Relaxed structures: R-3m Y2C(0001) on Fm-3m Ir(111)

4 cells of Y2C(0001) on 7 of Ir(111), with [11-20] along [2-31]; the film is strained by −0.7% and −0.7% in the plane and +0.7% along its normal. The learned potential PET-MAD placed the film on the substrate, for up to three pairs of terminations. DFT then relaxed up to 6 Å on each side of the interface, with the rest of the substrate held and the rest of the film rigid, and the same atoms of each slab alone.

The interface (8 C, 42 Ir and 16 Y atoms), relaxed in r2SCAN+rVV10:
66
Lattice="-1.355 7.0409 0 -5.4201 -4.694 0 0 0 35.84" pbc="T T F"
Ir -5.416 -1.566 6.694
Ir -2.706 -1.566 6.694
Ir -4.061 0.781 6.694
Ir -1.351 0.781 6.694
Ir -5.416 3.128 6.694
Ir -2.706 3.128 6.694
Ir -1.351 5.475 6.694
Ir -5.417 -3.131 8.858
Ir -4.062 -0.784 8.858
Ir -1.352 -0.784 8.858
Ir -5.417 1.563 8.858
Ir -2.707 1.563 8.858
Ir -4.062 3.91 8.858
Ir -1.352 3.91 8.858
Ir -4.065 -2.347 11.06
Ir -5.42 0 11.06
Ir -2.71 0 11.06
Ir 0 0 11.06
Ir -4.065 2.347 11.06
Ir -1.355 2.347 11.06
Ir -2.71 4.694 11.06
Ir -5.415 -1.57 13.285
Ir -2.702 -1.569 13.279
Ir -4.06 0.781 13.28
Ir -1.346 0.781 13.287
Ir -5.416 3.129 13.286
Ir -2.704 3.129 13.28
Ir -1.351 5.474 13.279
Ir -5.417 -3.13 15.526
Ir -4.047 -0.795 15.465
Ir -1.35 -0.784 15.499
Ir -5.439 1.557 15.474
Ir -2.709 1.587 15.472
Ir -4.062 3.913 15.502
Ir -1.36 3.907 15.499
Ir -5.398 -0.025 17.632
Ir -2.715 0.03 17.629
Ir -4.025 -2.325 17.731
Ir -4.099 2.332 17.653
Ir -1.385 2.364 17.746
Ir -1.364 7.007 17.745
Ir -2.703 4.696 17.794
Y -5.337 -3.067 20.235
Y -2.607 -0.772 20.261
Y -6.048 0.49 20.261
Y -3.255 2.83 20.259
C -3.297 -2.677 21.718
C -0.587 -0.326 21.721
C -3.97 0.847 21.681
C -1.264 3.2 21.719
Y -4.654 -1.104 22.957
Y -1.942 1.237 22.961
Y -5.322 2.412 22.962
Y -2.621 4.76 22.985
Y -3.309 -2.716 26.436
Y -0.599 -0.369 26.436
Y -3.986 0.804 26.436
Y -1.276 3.151 26.436
C -4.668 -1.151 27.825
C -1.958 1.196 27.825
C -5.346 2.37 27.825
C -2.635 4.717 27.825
Y -5.344 -3.108 29.129
Y -2.634 -0.761 29.129
Y -6.021 0.412 29.129
Y -3.311 2.759 29.129

The strained slab of R-3m Y2C(0001) alone (8 C and 16 Y atoms), relaxed in r2SCAN+rVV10:
24
Lattice="-1.355 7.0409 0 -5.4201 -4.694 0 0 0 22.4" pbc="T T F"
Y -5.319 -3.095 6.896
Y -2.608 -0.748 6.896
Y -5.996 0.425 6.896
Y -3.286 2.772 6.896
C -3.284 -2.699 8.123
C -0.574 -0.352 8.123
C -3.962 0.821 8.123
C -1.252 3.168 8.123
Y -4.639 -1.136 9.578
Y -1.929 1.211 9.578
Y -5.316 2.384 9.578
Y -2.606 4.731 9.578
Y -3.262 -2.705 12.894
Y -0.552 -0.358 12.894
Y -3.94 0.815 12.894
Y -1.23 3.162 12.894
C -4.622 -1.139 14.282
C -1.912 1.208 14.282
C -5.299 2.381 14.282
C -2.589 4.728 14.282
Y -5.297 -3.097 15.586
Y -2.587 -0.75 15.586
Y -5.975 0.424 15.586
Y -3.265 2.771 15.586
